Relaxed point defects in SrGeO3 (P-1)

Each is one defect in a periodic cell, named by the atoms that it adds and removes. Nearby atoms may have rearranged, and its site needn't be the most stable one. Unless it was free, the lattice is the bulk crystal's, which may come from another functional.

One interstitial O atom (Ge24O73Sr24, charge -1, atomic moments summing to 0.9 μB), loosely relaxed in r2SCAN:
121
Lattice="-6.5806 9.7283 0.0039 -2.0756 -6.5756 10.7198 8.6726 3.1666 10.7234" pbc="T T T"
O -3.101 6.031 1.023
O -1.589 2.699 1.356
O -4.919 9.16 1.523
Ge -6.196 8.374 2.464
O -1.208 -0.423 2.578
Ge -3.276 5.582 2.689
Ge -1.748 2.885 3.091
O -1.906 4.635 3.444
Sr -3.327 9.308 3.63
O -3.21 2.1 3.838
O -0.381 2.225 3.931
O -3.411 6.806 3.904
O 0.885 -1.001 4.154
Sr -1.148 0.088 5.098
Sr -1.127 6.375 5.243
O -4.988 3.93 5.33
O -1.6 8.94 5.333
Sr -5.492 6.515 5.351
Sr 1.219 3.07 5.546
O -1.235 -2.145 6.335
O 0.847 7.591 6.356
O -0.64 4.265 6.67
Ge -3.876 0.037 6.825
O 0.427 1.03 6.818
O 3.244 1.023 6.902
O -3.042 6.017 6.876
Ge -1.815 9.767 6.856
Sr -3.294 3.541 7.076
O -0.494 10.865 7.145
O -2.566 1.136 7.155
O -4.642 8.225 7.216
Ge 1.762 0.243 7.604
O -6.282 5.916 7.898
O 2.358 5.894 7.883
Ge -1.018 -2.537 8.004
Ge 1.064 7.191 8.024
Ge -3.305 7.283 8.025
O -4.09 -1.157 8.154
O -2.013 8.576 8.19
Ge -0.499 4.505 8.393
O -2.381 -3.498 8.781
O -0.296 6.238 8.816
Sr -0.903 1.224 9.026
O -4.812 3.583 9.039
O 3.842 3.594 9.042
O -7.652 3.686 8.987
Sr 1.212 10.966 8.978
O 0.989 3.708 9.063
O -0.83 -1.295 9.198
O -1.819 3.703 9.205
Ge -6.158 4.685 9.205
Ge 2.499 4.694 9.218
O 1.266 8.43 9.216
O 1.609 0.406 9.341
O -3.526 6.87 9.693
Sr 3.384 1.563 10.541
Sr -3.202 -1.723 10.591
O 5.907 0.783 10.644
Sr -5.407 1.614 10.597
Sr -1.056 7.993 10.625
O -2.681 0.799 10.654
O 2.678 5.535 10.741
Sr 1.1 -1.703 10.81
O -6.003 5.472 10.76
Sr -3.347 4.735 10.873
Sr 5.277 4.782 10.885
Sr 3.163 8.135 10.878
O 1.435 11.082 11.39
O 3.512 -0.609 11.695
O -1.567 5.89 12.073
O -1.253 -2.129 12.182
Ge -2.513 1.619 12.187
Ge 6.364 1.671 12.215
O 1.826 2.601 12.19
O 0.936 7.625 12.221
O 4.913 2.7 12.251
Sr -1.182 -4.68 12.423
O -0.998 2.606 12.364
O -3.862 2.716 12.364
Sr 0.932 5.086 12.38
O 0.308 0.072 12.586
Ge 0.502 1.807 13.011
O 2.023 -2.282 13.227
O 4.19 7.381 13.199
O 2.588 9.708 13.291
Ge 3.321 -0.993 13.372
Ge -1.051 -0.888 13.374
O 6.243 0.29 13.416
O -2.351 0.403 13.507
Ge 1.018 8.809 13.498
Ge -1.748 6.04 13.809
O 4.628 -1.953 14.208
Sr 3.407 2.741 14.23
O 2.61 5.138 14.231
O 0.507 -4.559 14.251
O 3.077 0.271 14.532
O -3.227 5.256 14.5
Ge 1.836 -3.479 14.555
O -0.404 5.28 14.612
Ge 3.928 6.233 14.555
O 0.656 2.034 14.733
O -0.819 -1.282 15.042
O 1.041 8.347 15.172
Sr -1.196 3.222 15.871
Sr 5.462 -0.202 15.972
O 4.997 2.365 16.032
O 1.638 -2.645 16.079
Sr 1.138 -0.076 16.14
Sr 1.203 6.194 16.274
O -0.699 7.36 17.413
O 0.441 4.129 17.481
O 3.522 -0.553 17.596
O 3.264 4.183 17.561
Sr 3.307 -3.033 17.824
O 1.96 1.652 17.888
Ge 1.799 3.395 18.283
Ge 3.284 0.727 18.74
Ge 6.082 -2.072 19.119
O 4.769 -2.835 19.977
O 1.663 3.552 20.013
O 3.055 0.364 20.418

One interstitial Sr atom (Ge24O72Sr25, charge +2), loosely relaxed in r2SCAN:
121
Lattice="-6.5806 9.7283 0.0039 -2.0756 -6.5756 10.7198 8.6726 3.1666 10.7234" pbc="T T T"
O -1.48 2.642 1.331
O -4.894 9.25 1.453
Ge -6.089 8.348 2.378
Ge -3.227 5.562 2.631
Ge -1.603 2.923 3.069
O -1.789 4.685 3.348
Sr -3.311 9.238 3.678
O -3.051 2.136 3.816
O -3.501 6.766 3.846
O -0.222 2.235 3.887
O 0.69 -1.093 4.072
Sr -1.174 0.159 5.183
O -4.878 3.922 5.315
Sr -1.183 6.404 5.291
Sr -5.445 6.483 5.436
O -1.689 8.951 5.432
Sr 1.301 3.146 5.805
O -1.235 -2.111 6.31
O 0.827 7.579 6.346
O -0.71 4.297 6.648
O 0.426 1.055 6.836
Ge -3.894 0.074 6.861
O -3.113 6.05 6.87
Ge -1.849 9.77 6.965
Sr -3.264 3.562 7.107
O 3.278 1.11 7.159
O -2.565 1.159 7.179
O -4.638 8.302 7.204
O -0.494 10.836 7.223
Ge 1.747 0.291 7.67
O 2.394 5.924 7.868
O -6.2 6.055 7.901
Ge -1.017 -2.473 7.981
Ge 1.066 7.188 8.016
Ge -3.374 7.289 8.05
O -4.083 -1.112 8.199
O -2.054 8.542 8.272
Ge -0.47 4.503 8.367
O -2.335 -3.536 8.71
O -7.563 3.731 8.708
O 1.079 3.67 8.838
O -0.26 6.215 8.84
Sr 1.146 10.848 8.989
Sr -0.932 1.252 9.073
O -4.754 3.707 9.118
Ge -6.119 4.777 9.141
O -0.889 -1.255 9.199
O 3.907 3.65 9.178
O -1.747 3.698 9.234
Ge 2.518 4.713 9.192
O 1.26 8.424 9.211
O 1.525 0.429 9.401
O -3.691 6.816 9.692
Sr -5.285 1.615 10.537
Sr 3.339 1.558 10.544
Sr -3.196 -1.665 10.556
Sr -1.094 7.989 10.635
O 0.167 -4.273 10.734
O 5.941 0.782 10.664
O -2.69 0.88 10.744
O 2.616 5.576 10.71
Sr 1.065 -1.576 10.772
Sr 3.184 8.103 10.816
Sr -3.212 4.729 10.884
Sr -2.073 -5.551 11.016
Sr 5.072 4.887 11.086
O 3.401 -0.664 11.732
O -5.148 -0.517 11.703
O -1.305 -1.851 12.125
O -1.571 5.92 12.138
Ge 6.097 1.558 12.22
O 1.822 2.68 12.185
O 0.864 7.623 12.199
Ge -2.512 1.729 12.26
O 7.633 2.504 12.4
O -1.001 2.716 12.388
O 4.798 2.702 12.404
O -3.881 2.805 12.424
Sr 0.953 5.118 12.397
O 0.341 0.174 12.638
O 2.451 9.778 12.706
Sr -0.472 -3.858 13.021
Ge 0.502 1.917 13.029
O 4.265 7.343 13.15
O 1.985 -2.45 13.379
Ge 3.23 -1.055 13.411
Ge -1.062 -0.705 13.409
Ge 1.053 8.821 13.432
O 6.304 0.356 13.53
O -2.313 0.59 13.655
Ge -1.634 6.095 13.878
O 4.636 -1.904 14.205
O 2.727 5.139 14.21
Sr 3.261 2.717 14.362
Ge 4.046 6.222 14.547
O 3.023 0.229 14.557
O -0.26 5.327 14.608
O 0.77 -4.686 14.783
O 0.667 2.12 14.757
O -3.001 5.301 14.777
Ge 2.05 -3.502 14.877
O -0.741 -1.409 14.96
O 1.268 8.418 15.095
Sr 5.44 -0.153 15.94
Sr -1.234 3.287 15.89
O 4.984 2.42 16.057
Sr 1.124 -0.027 16.172
O 1.722 -2.521 16.272
Sr 1.322 6.168 16.252
O -0.733 7.337 17.186
O 0.428 4.14 17.516
O 3.253 4.229 17.648
O 3.634 -0.544 17.67
Sr 3.314 -3.041 17.964
O 1.985 1.676 17.961
Ge 1.782 3.424 18.344
Ge 6.129 -2.05 18.842
Ge 3.322 0.738 18.785
O 4.991 -2.838 19.956
O 1.597 3.63 20.076
O 3.099 0.351 20.463

One interstitial Ge atom (Ge25O72Sr24, charge +4), loosely relaxed in r2SCAN:
121
Lattice="-6.5806 9.7283 0.0039 -2.0756 -6.5756 10.7198 8.6726 3.1666 10.7234" pbc="T T T"
O -3.068 6.008 1.069
O -1.611 2.827 1.368
O -4.766 9.233 1.642
Ge -6.183 8.339 1.994
O -4.822 4.727 2.766
Ge -3.268 5.76 2.762
Ge -1.86 2.914 3.085
O -3.494 2.172 3.529
O -2.154 4.607 3.641
O -6.479 7.569 3.615
Sr -3.04 9.464 3.57
O -0.589 2.097 3.947
O -3.415 7.039 3.919
Sr -1.235 -0.039 5.145
Sr -1.07 6.447 5.297
O -1.499 9.019 5.363
Sr 1.159 3.04 5.516
O -4.876 3.948 5.536
Sr -5.277 6.471 5.574
O -1.211 -2.238 6.3
O 0.862 7.654 6.443
O 0.476 0.902 6.674
O -0.648 4.239 6.692
Ge -3.9 0.034 6.851
O -3.005 6.018 6.914
Ge -1.74 9.797 6.91
O 3.316 1.051 6.961
O -2.543 1.105 7.101
Sr -3.128 3.541 7.174
O -4.55 8.236 7.202
O -0.409 10.871 7.244
Ge 1.814 0.251 7.584
O -6.335 5.827 7.877
O 2.395 5.964 7.923
Ge -1.04 -2.578 7.993
Ge 1.074 7.232 8.106
Ge -3.231 7.305 8.056
O -4.082 -1.173 8.167
O -1.922 8.562 8.204
Ge -0.423 4.512 8.387
O -2.389 -3.501 8.827
O -0.244 6.218 8.907
Sr -0.885 1.142 8.963
O -4.858 3.577 8.977
O -7.663 3.676 9.026
O 3.918 3.644 9.076
O 1.076 3.729 9.069
O -0.8 -1.328 9.162
Ge 2.595 4.753 9.219
Sr 1.194 10.928 9.171
O 1.577 0.438 9.305
Ge -6.176 4.697 9.27
O 1.256 8.425 9.347
O -1.654 3.734 9.371
O -3.497 6.931 9.723
Sr -5.242 1.544 10.518
Sr 3.319 1.622 10.517
Sr -3.173 -1.723 10.589
O -2.663 0.8 10.609
Sr -1.136 8.107 10.618
O 5.882 0.885 10.683
Sr 1.102 -1.655 10.815
Sr -3.435 4.768 10.826
O -5.979 5.494 10.797
O 2.572 5.495 10.809
Sr 3.263 7.987 10.821
Sr 5.362 4.716 10.916
Sr 0.374 4.497 11.441
O 3.454 -0.522 11.715
O -1.621 5.903 12.011
O 2.082 9.917 11.957
O -1.235 -2.118 12.196
Ge -2.482 1.588 12.156
Ge 6.064 1.684 12.221
O 1.768 2.595 12.23
O -3.792 2.738 12.297
Sr -1.212 -4.574 12.411
O -0.971 2.55 12.406
O 7.579 2.727 12.385
O 4.732 2.771 12.437
O 0.912 7.646 12.559
O 0.352 0.034 12.735
Ge 0.516 1.766 13.124
O 2.077 -2.299 13.23
Ge -1.069 -0.903 13.415
Ge 3.25 -0.891 13.388
O -2.405 0.36 13.471
O 6.229 0.422 13.52
Ge 1.235 9.304 13.493
Ge -1.902 6.155 13.7
O 4.637 -1.861 14.137
Ge 0.986 6.712 14.067
O 0.484 -4.542 14.258
Sr 3.229 2.87 14.355
O 2.361 5.616 14.364
O -3.216 5.283 14.527
O -0.333 5.592 14.463
Ge 1.795 -3.438 14.584
O 3.04 0.341 14.581
Ge 3.924 6.529 14.636
O 0.672 2.107 14.824
O 1.212 8.227 15.029
O -0.911 -1.293 15.093
Sr 5.37 -0.185 16.006
O 4.965 2.402 16.03
Sr -1.115 3.303 16.01
O 1.602 -2.631 16.106
Sr 1.094 -0.083 16.197
Sr 1.656 6.308 17.261
O -0.552 7.41 17.41
O 3.553 -0.592 17.612
O 0.481 4.185 17.628
O 3.241 4.175 17.662
Sr 3.296 -3.075 17.842
O 1.972 1.613 17.945
Ge 1.791 3.323 18.394
Ge 3.319 0.677 18.762
Ge 6.051 -2.058 19.138
O 4.782 -2.891 19.97
O 1.676 3.514 20.121
O 3.1 0.284 20.433

One interstitial Ge atom (Ge25O72Sr24, charge +2), loosely relaxed in r2SCAN:
121
Lattice="-6.5806 9.7283 0.0039 -2.0756 -6.5756 10.7198 8.6726 3.1666 10.7234" pbc="T T T"
O -4.819 9.015 1.348
O -1.547 2.631 1.38
Ge -6.06 8.285 2.335
Ge -3.265 5.631 2.63
Ge -1.689 3.002 3.086
O -1.846 4.749 3.381
Sr -3.328 9.389 3.553
O -3.536 6.888 3.789
O -3.067 2.201 3.924
O 0.687 -1.016 4.012
O -0.227 2.479 3.968
Sr -1.158 0.181 5.206
O -4.948 3.955 5.344
Sr -1.17 6.453 5.302
O -1.689 9.005 5.316
Sr -5.452 6.523 5.411
Sr 1.331 3.264 5.948
O -1.23 -2.031 6.376
O 0.78 7.652 6.42
O -0.73 4.331 6.694
O 0.445 1.08 6.836
O -3.122 6.054 6.835
Ge -3.862 0.071 6.898
Ge -1.836 9.784 6.873
O 3.266 1.102 7.023
Sr -3.232 3.551 7.05
O -2.524 1.145 7.208
O -4.637 8.295 7.179
O -0.485 10.851 7.156
Ge 1.769 0.285 7.644
O -6.196 6.035 7.837
O 2.37 5.931 7.884
Ge -0.981 -2.478 8.027
Ge -3.352 7.299 8.015
Ge 1.047 7.197 8.063
O -4.038 -1.12 8.241
O -2.023 8.554 8.178
Ge -0.501 4.504 8.419
O -2.316 -3.538 8.732
O -7.541 3.719 8.667
O 1.067 3.668 8.845
O -0.264 6.209 8.896
O -4.718 3.641 9.008
Sr 1.146 10.847 8.97
Sr -0.887 1.216 9.099
O 3.892 3.633 9.081
Ge -6.059 4.742 9.067
Ge 2.514 4.705 9.195
O -0.854 -1.327 9.319
O -1.76 3.665 9.274
O 1.256 8.415 9.275
O 1.578 0.378 9.381
O -3.587 6.85 9.676
Sr -5.214 1.538 10.454
Sr 3.353 1.565 10.513
Sr -3.15 -1.753 10.627
O 5.946 0.798 10.619
Sr -1.106 7.985 10.612
O 0.358 -4.294 10.66
O -2.627 0.741 10.744
O 2.645 5.514 10.738
Sr 3.193 8.067 10.842
Sr 1.116 -1.729 10.856
Sr -3.312 4.706 10.876
Sr 5.181 4.797 10.949
Sr -1.855 -5.556 11.049
O -5.133 -0.567 11.677
O 3.506 -0.58 11.732
O -1.616 5.896 12.092
Ge -2.485 1.614 12.249
Ge 6.12 1.557 12.18
O 1.82 2.603 12.184
O 0.823 7.568 12.24
O 7.68 2.464 12.338
O -0.995 2.626 12.403
O -3.846 2.703 12.374
O 4.834 2.717 12.38
Sr 0.911 5.077 12.397
O -1.146 -2.271 12.6
O 0.274 0.072 12.615
O 2.435 9.702 12.768
Ge 0.507 1.821 13.021
O 4.247 7.385 13.196
Ge -0.937 -4.084 13.29
O 1.979 -2.181 13.333
Ge 3.34 -0.94 13.413
Ge 0.998 8.79 13.45
O 6.262 0.343 13.492
Ge -0.983 -0.807 13.592
O -2.316 0.433 13.61
Ge -1.753 6.059 13.824
O 4.633 -1.934 14.227
O 2.686 5.169 14.228
Sr 3.303 2.759 14.333
O 0.455 -4.322 14.537
O -3.273 5.311 14.529
O 3.137 0.304 14.598
O -0.413 5.287 14.618
Ge 3.997 6.263 14.578
Ge 1.911 -3.308 14.709
O 0.678 2.037 14.745
O 1.191 8.452 15.133
O -0.745 -1.199 15.248
Sr -1.202 3.234 15.878
Sr 5.467 -0.125 15.969
O 4.995 2.444 16.077
O 1.712 -2.516 16.234
Sr 1.224 0.025 16.244
Sr 1.247 6.192 16.238
O -0.763 7.352 17.218
O 0.456 4.13 17.489
O 3.615 -0.524 17.667
O 3.292 4.231 17.709
Sr 3.346 -3.037 17.895
O 2.015 1.689 17.998
Ge 1.797 3.437 18.356
Ge 3.354 0.749 18.809
Ge 6.137 -2.053 18.875
O 5.001 -2.818 19.999
O 1.574 3.621 20.083
O 3.135 0.343 20.481

One interstitial Ge atom (Ge25O72Sr24, charge +3, atomic moments summing to 0.7 μB), loosely relaxed in r2SCAN:
121
Lattice="-6.5806 9.7283 0.0039 -2.0756 -6.5756 10.7198 8.6726 3.1666 10.7234" pbc="T T T"
O -3.062 6.008 1.069
O -1.625 2.821 1.395
O -4.782 9.255 1.714
Ge -6.189 8.338 2.073
O -4.735 4.603 2.743
Ge -3.252 5.714 2.759
Ge -1.821 2.915 3.122
O -2.063 4.631 3.625
Sr -3.045 9.456 3.604
O -3.396 2.17 3.686
O -6.504 7.52 3.656
O -0.524 2.095 3.946
O -3.425 7.005 3.907
Sr -1.263 -0.035 5.13
Sr -1.07 6.435 5.29
O -1.5 9.005 5.39
Sr 1.178 3.03 5.536
O -4.875 3.994 5.581
Sr -5.277 6.459 5.571
O -1.238 -2.256 6.307
O 0.872 7.639 6.41
O 0.457 0.88 6.675
O -0.684 4.213 6.667
Ge -3.921 0.051 6.852
O 3.289 1.04 6.929
O -2.972 6.026 6.937
Ge -1.751 9.809 6.922
O -2.549 1.103 7.11
Sr -3.17 3.536 7.212
O -4.554 8.225 7.222
O -0.428 10.892 7.255
Ge 1.8 0.24 7.586
O -6.291 5.861 7.88
O 2.433 5.987 7.91
Ge -1.025 -2.577 7.999
Ge 1.097 7.241 8.077
Ge -3.223 7.308 8.077
O -4.1 -1.165 8.163
O -1.942 8.596 8.236
Ge -0.421 4.521 8.348
O -2.338 -3.511 8.879
O -7.613 3.65 8.909
O -0.223 6.224 8.869
Sr -0.892 1.148 8.961
O 1.103 3.725 8.964
O -0.797 -1.306 9.147
O -4.784 3.592 9.073
O 3.942 3.645 9.062
Ge -6.147 4.678 9.228
Ge 2.611 4.75 9.188
Sr 1.201 10.938 9.187
O 1.577 0.45 9.306
O 1.261 8.449 9.301
O -1.611 3.769 9.405
O -3.489 6.919 9.74
Sr 3.346 1.608 10.519
Sr -3.188 -1.725 10.591
O -2.669 0.804 10.614
Sr -5.276 1.568 10.566
O 5.9 0.899 10.713
Sr -1.102 8.102 10.651
Sr 1.09 -1.663 10.807
O -6.014 5.484 10.766
O 2.555 5.48 10.778
Sr 3.224 7.999 10.822
Sr 5.359 4.726 10.922
Sr -3.436 4.797 10.908
Sr 0.329 4.453 11.36
O 3.45 -0.545 11.706
O 2.121 9.964 11.962
O -1.588 5.892 12.114
O -1.245 -2.114 12.188
Ge -2.489 1.583 12.166
O 1.76 2.58 12.194
Ge 6.074 1.691 12.26
O -3.799 2.728 12.329
Sr -1.206 -4.575 12.419
O -0.98 2.547 12.404
O 4.735 2.782 12.442
O 0.878 7.777 12.353
O 7.573 2.743 12.477
O 0.336 0.037 12.712
Ge 0.516 1.766 13.111
O 2.005 -2.278 13.235
Ge -1.066 -0.909 13.415
Ge 3.218 -0.905 13.379
O -2.397 0.359 13.482
O 6.231 0.421 13.546
Ge 1.216 9.235 13.454
Ge 1.058 6.465 13.708
Ge -1.839 6.149 13.819
O 4.56 -1.856 14.192
O 0.487 -4.545 14.274
Sr 3.207 2.902 14.345
O 3.003 0.365 14.536
O -3.238 5.282 14.532
O 2.464 5.487 14.513
Ge 1.796 -3.433 14.589
O -0.357 5.654 14.711
Ge 3.944 6.482 14.714
O 0.66 2.113 14.809
O 1.288 8.011 14.818
O -0.891 -1.304 15.09
Sr 5.332 -0.163 15.982
O 4.938 2.41 16.033
Sr -1.122 3.311 16
O 1.609 -2.627 16.117
Sr 1.109 -0.067 16.185
Sr 1.43 6.333 16.917
O 5.922 -2.242 17.42
O 3.483 -0.536 17.578
O 0.448 4.209 17.629
O 3.239 4.218 17.661
Sr 3.336 -3.031 17.827
O 1.939 1.677 17.952
Ge 1.784 3.398 18.398
Ge 3.27 0.715 18.753
Ge 6.083 -2.055 19.153
O 4.824 -2.881 20.011
O 1.669 3.55 20.128
O 3.079 0.289 20.421

O in place of one Sr atom (Ge24O73Sr23, charge +2), loosely relaxed in r2SCAN:
120
Lattice="-6.5806 9.7283 0.0039 -2.0756 -6.5756 10.7198 8.6726 3.1666 10.7234" pbc="T T T"
O -3.089 6.014 0.972
O -1.628 2.679 1.352
O -4.911 9.202 1.492
O -1.111 -0.462 2.404
Ge -6.072 8.392 2.495
Ge -3.213 5.606 2.655
Ge -1.719 2.921 3.085
O -1.846 4.682 3.411
Sr -3.219 9.36 3.631
O -3.439 6.859 3.833
O -3.16 2.235 3.935
O -0.348 2.208 3.884
O -5.695 8.586 4.184
Sr -1.055 0.146 5.112
Sr -1.081 6.41 5.235
O -4.96 3.956 5.393
O -1.595 8.963 5.404
Sr 1.242 3.095 5.526
Sr -5.373 6.464 5.476
O -1.36 -2.079 6.302
O 0.816 7.631 6.436
O -0.618 4.304 6.662
Ge -3.986 0.105 6.756
O 0.436 1.042 6.813
O 3.253 1.043 6.946
O -3.041 6.062 6.869
Ge -1.809 9.781 6.932
O -2.592 1.087 6.991
Sr -3.213 3.559 7.029
O -4.635 8.24 7.253
O -0.49 10.859 7.294
Ge 1.765 0.261 7.62
O -6.341 5.943 7.838
Ge -1.084 -2.514 7.962
O 2.379 6.005 7.977
Ge 1.026 7.237 8.108
Ge -3.289 7.306 8.055
O -2.013 8.597 8.267
Ge -0.461 4.496 8.394
O -2.421 -3.507 8.722
O -7.637 3.68 8.931
O -0.305 6.224 8.857
Sr -0.917 1.222 9.035
O -4.796 3.602 8.958
O 3.862 3.605 8.997
O 1.041 3.714 9.034
Ge -6.149 4.695 9.131
O -0.879 -1.292 9.173
O -1.793 3.674 9.166
Ge 2.534 4.716 9.224
Sr 1.141 11.017 9.155
O 1.153 8.487 9.318
O 1.565 0.401 9.355
O -3.492 6.871 9.723
Sr -3.202 -1.741 10.547
Sr 3.25 1.613 10.532
O -2.772 0.794 10.571
Sr -5.384 1.63 10.554
O -5.997 5.474 10.688
Sr -1.143 7.834 10.664
Sr 1.053 -1.733 10.777
Sr -3.351 4.687 10.839
Sr 5.372 4.682 10.765
O 2.767 5.479 10.781
Sr 3.218 8.022 10.848
O 5.739 1.871 11.022
O 3.644 -0.499 11.755
Ge -2.519 1.59 12.115
O -1.574 5.801 12.069
O -1.26 -2.134 12.156
O -0.973 2.514 12.186
O 1.784 2.585 12.171
O 0.87 7.571 12.2
O -3.856 2.698 12.344
Sr -1.154 -4.631 12.359
Sr 1.013 4.996 12.439
O 0.348 0.014 12.577
O 2.23 9.916 12.589
Ge 6.108 1.772 12.697
Ge 0.489 1.763 12.988
O 2.098 -2.343 13.135
Ge -1.052 -0.886 13.349
O 4.134 7.522 13.271
Ge 3.354 -1.039 13.377
O -2.375 0.377 13.434
Ge 1.028 8.796 13.405
O 6.145 0.211 13.503
O 4.804 2.896 13.481
Ge -1.738 5.967 13.803
O 0.508 -4.563 14.209
O -1.899 7.717 14.177
O 2.575 5.298 14.257
Ge 1.845 -3.488 14.504
O -3.226 5.226 14.534
O 4.086 2.586 14.649
O -0.39 5.242 14.625
Ge 3.947 6.297 14.583
O 3.094 0.111 14.663
O 0.374 1.903 14.718
O -0.859 -1.271 15.029
O 1.279 8.47 15.08
O 5.028 2.423 15.784
O 1.621 -2.624 16.008
Sr 5.444 -0.303 15.975
Sr -1.222 3.277 15.955
Sr 1.085 -0.054 16.151
Sr 1.25 6.163 16.262
O -0.65 7.392 17.301
O 3.45 -0.585 17.53
O 0.358 4.192 17.609
O 3.174 4.185 17.567
Sr 3.284 -3.07 17.757
O 1.913 1.667 17.929
Ge 1.709 3.397 18.344
O 4.628 1.918 18.616
Ge 3.257 0.696 18.675
Ge 6.124 -2.076 19.012
O 4.814 -2.861 19.844
O 1.602 3.545 20.08
O 3.15 0.338 20.367

O in place of one Sr atom (Ge24O73Sr23, charge -2), loosely relaxed in r2SCAN:
120
Lattice="-6.5806 9.7283 0.0039 -2.0756 -6.5756 10.7198 8.6726 3.1666 10.7234" pbc="T T T"
O -3.074 6.027 0.997
O -1.618 2.724 1.386
O -4.744 9.156 1.473
Ge -6.059 8.356 2.298
Ge -3.249 5.6 2.666
Ge -1.734 2.946 3.119
O -1.855 4.706 3.444
Sr -3.275 9.319 3.573
O -3.504 6.848 3.844
O -0.365 2.189 3.892
O 0.671 -1.066 4.013
O -3.144 2.227 3.978
Sr -1.184 0.154 5.167
Sr -1.085 6.424 5.22
O -1.594 8.98 5.329
O -4.981 3.964 5.398
Sr -5.484 6.506 5.416
Sr 1.232 3.104 5.535
O -1.228 -2.133 6.312
O 0.829 7.62 6.386
O -0.675 4.287 6.604
O 0.423 1.046 6.816
O -3.046 6.064 6.821
Ge -4.001 0.159 6.928
O 3.234 1.047 6.87
Ge -1.822 9.797 6.857
Sr -3.277 3.564 7.061
O -2.586 1.16 7.154
O -4.633 8.265 7.19
O -0.507 10.892 7.192
Ge 1.768 0.277 7.612
O -5.38 1.168 7.626
O 2.371 5.907 7.872
O -6.279 5.974 7.899
Ge -1.046 -2.502 7.99
Ge 1.068 7.189 8.041
Ge -3.303 7.304 8
O -4.051 -1.198 8.118
O -2.017 8.594 8.178
Ge -0.489 4.496 8.33
O -2.368 -3.498 8.789
O -0.298 6.215 8.792
O 1.023 3.663 8.881
O 3.86 3.58 9.032
O -7.619 3.715 8.952
O -4.761 3.689 9.044
Sr -0.894 1.255 9.075
Sr 1.11 10.973 9.104
O -0.84 -1.268 9.19
O -1.797 3.703 9.165
Ge -6.14 4.738 9.198
Ge 2.502 4.666 9.176
O 1.224 8.416 9.249
O 1.624 0.417 9.344
O -3.52 6.865 9.662
Sr -5.328 1.574 10.429
Sr -3.202 -1.74 10.583
O -2.776 0.776 10.561
Sr -1.088 7.966 10.617
Sr 3.344 1.592 10.668
O 2.64 5.5 10.704
O -0.577 10.441 10.717
Sr 1.104 -1.704 10.796
O -6.023 5.517 10.756
Sr -3.32 4.721 10.865
Sr 5.291 4.765 10.888
Sr 3.159 8.028 10.88
O 3.492 -0.627 11.698
Ge -2.541 1.575 12.107
O -1.011 2.501 12.126
O 1.7 2.614 12.074
O -1.538 5.813 12.054
O -1.264 -2.159 12.191
Ge 6.159 1.639 12.201
O 4.887 2.796 12.241
O 0.842 7.601 12.224
O 7.726 2.563 12.304
O -3.865 2.698 12.322
Sr -1.191 -4.677 12.379
O 0.314 0.026 12.528
Sr 1.025 5.005 12.472
O 2.446 9.762 12.714
Ge 0.469 1.785 12.953
O 2.052 -2.383 13.161
O 4.203 7.421 13.257
Ge 3.285 -1.031 13.371
Ge -1.04 -0.887 13.354
O -2.392 0.359 13.423
Ge 1.015 8.845 13.418
O 6.326 0.429 13.528
Ge -1.731 6.01 13.779
O -1.892 7.759 14.116
O 0.496 -4.593 14.249
O 2.513 5.343 14.282
Ge 1.834 -3.51 14.536
O -3.216 5.239 14.501
O 3.028 0.117 14.612
O -0.416 5.272 14.645
Ge 3.931 6.246 14.616
O 0.281 1.889 14.666
O -0.827 -1.268 15.031
O 1.196 8.457 15.095
Sr 5.376 -0.206 15.906
O 1.628 -2.66 16.049
O 3.957 3.072 16.007
Sr -1.167 3.276 15.951
Sr 1.145 0.042 16.121
O 5.269 2.246 16.124
Sr 1.218 6.231 16.248
O -0.696 7.426 17.37
O 3.456 -0.515 17.594
O 0.461 4.207 17.597
Sr 3.294 -2.996 17.805
O 1.896 1.733 18.085
Ge 1.724 3.465 18.539
Ge 3.273 0.751 18.76
Ge 6.107 -2.063 19.082
O 4.801 -2.844 19.938
O 1.392 3.586 20.26
O 3.095 0.356 20.441
